Relaxed surfaces of Ir (Fm-3m)

Miller indices refer to the conventional cell with roughly a = 3.8 Å. A slab's termination, or an adsorbate's site, needn't be the most stable one. Unless it was free, the lattice is the bulk crystal's, which may come from another functional.

A (111) slab with H added as an adsorbate (HIr16), relaxed in RPBE with the first 8 atoms held:
17
Lattice="5.4959 0 0 -2.7479 4.7596 0 0 0 21.051" pbc="T T F"
Ir 0 0 5.967
Ir 2.748 0 5.967
Ir -1.374 2.38 5.967
Ir 1.374 2.38 5.967
Ir 0 1.587 8.169
Ir 2.748 1.587 8.169
Ir -1.374 3.966 8.169
Ir 1.374 3.966 8.169
Ir 1.374 0.793 10.394
Ir 4.122 0.793 10.394
Ir 0 3.173 10.388
Ir 2.748 3.174 10.394
Ir -1.371 2.382 12.582
Ir 1.371 2.382 12.582
Ir 0 4.756 12.582
Ir 0 0 12.681
H 0 0 14.276

A (111) slab with H added as an adsorbate (HIr16), relaxed in RPBE with the first 8 atoms held:
17
Lattice="5.4959 0 0 -2.7479 4.7596 0 0 0 21.051" pbc="T T F"
Ir 0 0 5.967
Ir 2.748 0 5.967
Ir -1.374 2.38 5.967
Ir 1.374 2.38 5.967
Ir 0 1.587 8.169
Ir 2.748 1.587 8.169
Ir -1.374 3.966 8.169
Ir 1.374 3.966 8.169
Ir 1.375 0.795 10.381
Ir 4.123 0.794 10.374
Ir 0.002 3.173 10.381
Ir 2.749 3.174 10.381
Ir 2.776 0.016 12.608
Ir 5.472 0.016 12.609
Ir 1.376 2.381 12.584
Ir 4.124 2.351 12.609
H -1.371 3.968 13.599

A (111) slab with H added as an adsorbate (HIr16), relaxed in RPBE with the first 8 atoms held:
17
Lattice="5.4959 0 0 -2.7479 4.7596 0 0 0 21.051" pbc="T T F"
Ir 0 0 5.967
Ir 2.748 0 5.967
Ir -1.374 2.38 5.967
Ir 1.374 2.38 5.967
Ir 0 1.587 8.169
Ir 2.748 1.587 8.169
Ir -1.374 3.966 8.169
Ir 1.374 3.966 8.169
Ir 1.374 0.793 10.381
Ir 4.122 0.797 10.375
Ir -0.004 3.171 10.375
Ir 2.752 3.171 10.375
Ir -1.374 2.38 12.568
Ir 1.374 2.413 12.616
Ir 0.029 4.743 12.616
Ir 2.719 4.743 12.616
H 1.374 0.793 13.589

A (111) slab with OH added as an adsorbate (HIr16O), relaxed in RPBE with the first 8 atoms held:
18
Lattice="5.4959 0 0 -2.7479 4.7596 0 0 0 21.051" pbc="T T F"
Ir 0 0 5.967
Ir 2.748 0 5.967
Ir -1.374 2.38 5.967
Ir 1.374 2.38 5.967
Ir 0 1.587 8.169
Ir 2.748 1.587 8.169
Ir -1.374 3.966 8.169
Ir 1.374 3.966 8.169
Ir 1.373 0.791 10.39
Ir 4.121 0.788 10.378
Ir 0.013 3.157 10.404
Ir 2.735 3.158 10.4
Ir 2.748 0.005 12.568
Ir 5.49 0.002 12.566
Ir 4.117 2.37 12.572
Ir 1.368 2.386 12.684
O 1.368 2.454 14.683
H 1.313 1.542 15.027

A (111) slab with OH added as an adsorbate (HIr16O), relaxed in RPBE with the first 8 atoms held:
18
Lattice="5.4959 0 0 -2.7479 4.7596 0 0 0 21.051" pbc="T T F"
Ir 0 0 5.967
Ir 2.748 0 5.967
Ir -1.374 2.38 5.967
Ir 1.374 2.38 5.967
Ir 0 1.587 8.169
Ir 2.748 1.587 8.169
Ir -1.374 3.966 8.169
Ir 1.374 3.966 8.169
Ir 1.37 0.783 10.373
Ir 4.126 0.783 10.373
Ir 2.748 3.131 10.45
Ir 0 3.164 10.381
Ir 2.748 0.056 12.552
Ir -1.347 2.393 12.649
Ir 1.347 2.393 12.649
Ir 2.748 4.721 12.556
O 0 2.29 14.392
H 0 3.181 14.798
